Relaxed structures: I-42d ZnCN2(110) on I-42d CuInS2(101)

1 cell of ZnCN2(110) on 1 of CuInS2(101), with [001] along [010]; the film is strained by +0.9% and +0.8% in the plane and −1.1% along its normal. The learned potential PET-MAD placed the film on the substrate, for up to three pairs of terminations. DFT then relaxed up to 6 Å on each side of the interface, with the rest of the substrate held and the rest of the film rigid, and the same atoms of each slab alone.

The interface (12 C, 10 Cu, 10 In, 24 N, 20 S and 12 Zn atoms), relaxed in r2SCAN+rVV10:
88
Lattice="5.4971 0 0 2.7485 6.1944 0 0 0 56" pbc="T T F"
S 1.465 2.058 7.16
Cu 5.491 0.662 7.797
Cu 5.807 3.42 8.448
S 6.739 5.568 8.627
In 2.645 1.441 9.208
S 4.224 3.237 9.992
In 2.75 5.154 10.576
S 1.394 0.859 11.315
Cu 5.51 2.629 11.798
S 6.712 4.486 12.41
Cu 2.748 0.145 13.025
S 4.123 1.927 13.498
In 2.748 3.852 14.257
S 4.282 5.705 14.873
In 5.497 1.364 15.489
S 6.871 3.289 16.247
Cu 5.497 5.071 16.72
S 3.963 0.73 17.336
Cu 2.748 2.584 17.952
S 4.123 4.367 18.425
In 5.497 0.097 19.183
S 1.534 1.95 19.799
In 5.497 3.803 20.415
S 6.871 5.728 21.174
Cu 2.748 1.316 21.646
S 3.963 3.17 22.262
Cu 2.748 5.023 22.878
S 1.374 0.611 23.351
In 5.497 2.536 24.11
S 7.031 4.389 24.726
In 2.748 0.048 25.341
S 4.114 1.974 26.099
Cu 2.726 3.749 26.593
S 3.966 5.606 27.175
Cu 5.44 1.222 27.813
S 6.824 3.022 28.285
In 5.567 5.043 28.993
S 4.332 0.638 29.728
In 2.805 2.47 30.177
S 3.923 4.585 30.778
N 2.058 1.806 32.175
C 0.904 1.98 32.57
Zn 4.849 4.235 32.854
N 5.269 2.223 32.959
N 6.481 5.326 33.195
Zn 3.609 1.151 33.276
C 7.598 4.952 33.547
N 3.214 4.633 33.94
N 3.316 1.42 35.282
C 2.198 1.112 35.676
Zn 3.546 4.939 35.892
N 1.079 0.75 36.028
N 5.158 3.828 36.207
Zn 4.934 1.816 36.359
C 6.277 4.214 36.524
N 7.391 4.554 36.897
N 4.665 1.575 38.367
C 3.545 1.906 38.742
Zn 2.178 4.296 38.87
N 2.423 2.288 39.064
N 3.798 5.385 39.212
Zn 0.804 1.199 39.406
C 4.919 5.003 39.534
N 6.039 4.673 39.909
N 6.039 1.403 41.406
C 4.919 1.074 41.781
Zn 6.301 4.877 41.908
N 3.798 0.692 42.103
N 2.424 3.789 42.25
Zn 2.178 1.78 42.444
C 3.545 4.171 42.572
N 4.665 4.5 42.947
N 1.905 1.569 44.436
C 6.295 1.888 44.831
Zn 4.943 4.274 44.935
N 5.18 2.258 45.184
N 6.578 5.34 45.253
Zn 3.551 1.122 45.412
C 7.707 4.997 45.588
N 3.332 4.719 45.968
N 3.306 1.412 47.403
C 2.189 1.161 47.815
Zn 3.56 4.987 48.025
N 1.056 0.831 48.142
Zn 5.017 2.009 48.061
N 5.112 3.878 48.418
C 6.277 4.294 48.632
N 7.38 4.67 48.861

The strained slab of I-42d ZnCN2(110) alone (12 C, 24 N and 12 Zn atoms), relaxed in r2SCAN+rVV10:
48
Lattice="5.4971 0 0 2.7485 6.1944 0 0 0 30.24" pbc="T T F"
N 1.866 1.389 6.884
C 6.264 1.762 7.139
N 5.098 2.184 7.365
N 6.525 5.238 7.647
Zn 3.54 1.08 7.727
Zn 4.997 4.052 7.721
C 7.661 4.904 7.969
N 3.288 4.65 8.367
N 3.322 1.353 9.799
C 2.203 1.073 10.192
Zn 3.538 4.949 10.359
N 1.073 0.727 10.533
N 5.167 3.811 10.585
Zn 4.936 1.793 10.817
C 6.281 4.188 10.943
N 7.387 4.514 11.343
N 4.653 1.57 12.827
C 3.533 1.901 13.201
Zn 2.166 4.291 13.329
N 2.411 2.282 13.524
N 3.786 5.379 13.671
Zn 0.791 1.194 13.866
C 4.907 4.998 13.993
N 6.027 4.667 14.368
N 6.027 1.398 15.865
C 4.907 1.068 16.24
Zn 6.289 4.872 16.368
N 3.786 0.686 16.562
N 2.411 3.784 16.709
Zn 2.166 1.775 16.904
C 3.533 4.165 17.032
N 4.653 4.495 17.406
N 1.893 1.564 18.896
C 6.283 1.883 19.291
Zn 4.931 4.269 19.394
N 5.168 2.253 19.643
N 6.566 5.335 19.712
Zn 3.539 1.117 19.871
C 7.695 4.992 20.048
N 3.32 4.713 20.427
N 3.294 1.406 21.862
C 2.177 1.156 22.275
Zn 5.005 2.003 22.52
Zn 3.548 4.982 22.484
N 1.044 0.826 22.601
N 5.1 3.873 22.878
C 6.265 4.288 23.091
N 7.368 4.665 23.32

The interface (12 C, 10 Cu, 10 In, 24 N, 20 S and 12 Zn atoms), relaxed in r2SCAN+rVV10:
88
Lattice="5.4971 0 0 2.7485 6.1944 0 0 0 56" pbc="T T F"
S 6.85 5.666 7.245
S 4.359 3.288 8.446
In 3.139 1.217 8.53
In 2.766 5.019 9.11
S 1.265 0.827 10.028
Cu 5.394 2.672 10.385
S 6.734 4.461 11.03
Cu 2.767 0.115 11.632
S 4.109 1.922 12.141
In 2.748 3.852 12.889
S 4.282 5.705 13.505
In 5.497 1.364 14.121
S 6.871 3.289 14.88
Cu 5.497 5.071 15.352
S 3.963 0.73 15.968
Cu 2.748 2.584 16.584
S 4.123 4.367 17.057
In 5.497 0.097 17.816
S 1.534 1.95 18.431
In 5.497 3.803 19.047
S 6.871 5.728 19.806
Cu 2.748 1.316 20.279
S 3.963 3.17 20.894
Cu 2.748 5.023 21.51
S 1.374 0.611 21.983
In 5.497 2.536 22.742
S 7.031 4.389 23.358
In 2.748 0.048 23.973
S 4.123 1.972 24.732
Cu 2.748 3.755 25.205
S 3.963 5.609 25.821
Cu 5.452 1.231 26.467
S 6.832 3.037 26.856
In 5.526 4.989 27.65
S 4.294 0.622 28.372
In 2.724 2.498 28.82
S 4.009 4.502 29.557
Cu 5.468 0.089 30.275
S 1.309 1.902 30.717
Cu 5.037 3.155 30.905
N 7.757 5.546 32.15
C 6.642 5.774 32.587
Zn 2.406 1.848 32.742
N 4.107 2.979 32.868
N 5.519 6.079 33
Zn 3.852 5.038 33.177
C 5.181 2.598 33.379
N 6.249 2.276 33.863
N 3.583 5.139 35.207
C 2.463 4.856 35.613
Zn 6.551 2.52 35.832
N 6.841 4.514 35.979
N 2.664 1.402 36.121
Zn 5.194 5.58 36.27
C 3.785 1.78 36.441
N 4.901 2.109 36.815
N 4.922 5.338 38.286
C 3.802 5.669 38.661
Zn 5.183 1.865 38.788
N 8.177 6.05 38.983
N 6.803 2.953 39.131
Zn 6.558 4.962 39.325
C 2.428 2.571 39.453
N 3.547 2.241 39.828
N 6.296 5.166 41.324
C 5.176 4.836 41.7
Zn 3.809 2.446 41.827
N 4.055 4.455 42.022
N 5.429 1.357 42.169
Zn 7.932 5.543 42.363
C 1.053 1.739 42.491
N 2.173 2.069 42.866
N 7.659 5.332 44.355
C 6.552 5.651 44.75
Zn 2.451 1.843 44.854
N 5.437 6.021 45.103
N 4.086 2.909 45.172
Zn 3.808 4.885 45.33
C 5.215 2.566 45.507
N 6.338 2.287 45.886
N 3.563 5.175 47.321
C 2.446 4.924 47.734
Zn 6.565 2.556 47.943
Zn 5.273 5.772 47.98
N 6.81 4.594 48.06
N 2.62 1.446 48.337
C 3.786 1.862 48.55
N 4.889 2.239 48.78
